Relaxed surfaces of TaNbSi4 (F222)

Miller indices refer to the conventional cell with roughly a = 8.3 Å, b = 4.8 Å, c = 8.7 Å. A slab's termination, or an adsorbate's site, needn't be the most stable one. Unless it was free, the lattice is the bulk crystal's, which may come from another functional.

A (101) slab (3 Nb, 12 Si and 3 Ta atoms), relaxed in RPBE:
18
Lattice="4.8279 0 0 0 6.1101 0 0 0 22.8593" pbc="T T F"
Si 1.196 5.233 7.543
Si 0.004 2.216 7.551
Nb 3.625 0.024 8.465
Ta 2.41 3.086 8.481
Si 1.204 0.921 9.248
Si 0.002 3.991 9.275
Si 3.644 2.022 10.478
Si 2.394 5.088 10.477
Nb 1.215 2.966 11.43
Ta 4.827 6.022 11.43
Si 2.394 0.845 12.382
Si 3.644 3.911 12.382
Si 0.002 1.942 13.585
Si 1.204 5.012 13.611
Ta 2.41 2.847 14.379
Nb 3.625 5.909 14.395
Si 1.196 0.7 15.316
Si 0.004 3.717 15.308

A (101) slab with H added as an adsorbate (1 H, 6 Nb, 24 Si and 6 Ta atoms), relaxed in RPBE with the first 20 atoms held:
37
Lattice="4.8279 6.1101 0 -4.8279 6.1101 0 0 0 22.8593" pbc="T T F"
Si 0.004 2.216 6.301
Si -3.632 5.233 6.293
Si 1.196 5.233 6.293
Si 0.004 8.326 6.301
Ta -2.418 3.086 7.231
Ta 2.41 3.086 7.231
Nb -1.203 6.134 7.215
Nb 3.625 6.134 7.215
Si 0.002 3.991 8.025
Si -3.624 7.031 7.998
Si 1.204 7.031 7.998
Si 0.002 10.101 8.025
Si -1.184 2.022 9.228
Si -2.433 5.088 9.227
Si 2.394 5.088 9.227
Si -1.184 8.132 9.228
Nb 1.215 2.966 10.18
Ta -0.001 6.022 10.18
Nb 1.215 9.077 10.18
Ta -0.001 12.132 10.18
Si -1.192 3.918 11.127
Si -2.428 6.944 11.121
Si 2.398 6.959 11.134
Si -1.179 10.015 11.114
Si -0.017 1.956 12.295
Si 0.003 8.049 12.32
Si -3.638 5.02 12.387
Si 1.208 5.035 12.357
Ta -2.42 8.988 13.12
Ta 2.406 8.973 13.131
Nb -1.198 5.911 13.153
Nb 3.629 5.927 13.172
Si -3.547 6.86 14.003
Si -0.012 9.777 14.048
Si 0.011 3.737 14.052
Si 1.182 6.832 14.086
H -0.067 0.45 14.827

A (101) slab with H added as an adsorbate (1 H, 6 Nb, 24 Si and 6 Ta atoms), relaxed in RPBE with the first 20 atoms held:
37
Lattice="4.8279 6.1101 0 -4.8279 6.1101 0 0 0 22.8593" pbc="T T F"
Si 0.004 2.216 6.301
Si -3.632 5.233 6.293
Si 1.196 5.233 6.293
Si 0.004 8.326 6.301
Ta -2.418 3.086 7.231
Ta 2.41 3.086 7.231
Nb -1.203 6.134 7.215
Nb 3.625 6.134 7.215
Si 0.002 3.991 8.025
Si -3.624 7.031 7.998
Si 1.204 7.031 7.998
Si 0.002 10.101 8.025
Si -1.184 2.022 9.228
Si -2.433 5.088 9.227
Si 2.394 5.088 9.227
Si -1.184 8.132 9.228
Nb 1.215 2.966 10.18
Ta -0.001 6.022 10.18
Nb 1.215 9.077 10.18
Ta -0.001 12.132 10.18
Si -1.179 3.908 11.125
Si -2.426 6.938 11.121
Si 2.402 6.948 11.137
Si -1.188 10.017 11.136
Si 0.024 1.925 12.347
Si 1.168 5.013 12.296
Si -0.011 8.063 12.319
Si -3.621 5.02 12.379
Ta 2.429 8.945 13.114
Nb -1.203 5.918 13.158
Nb 3.605 5.86 13.197
Ta -2.404 9.024 13.194
Si -0.041 3.715 14.037
Si -3.612 6.822 14.093
Si 1.187 6.836 14.056
Si 0.106 9.789 14.094
H 2.444 4.565 14.224
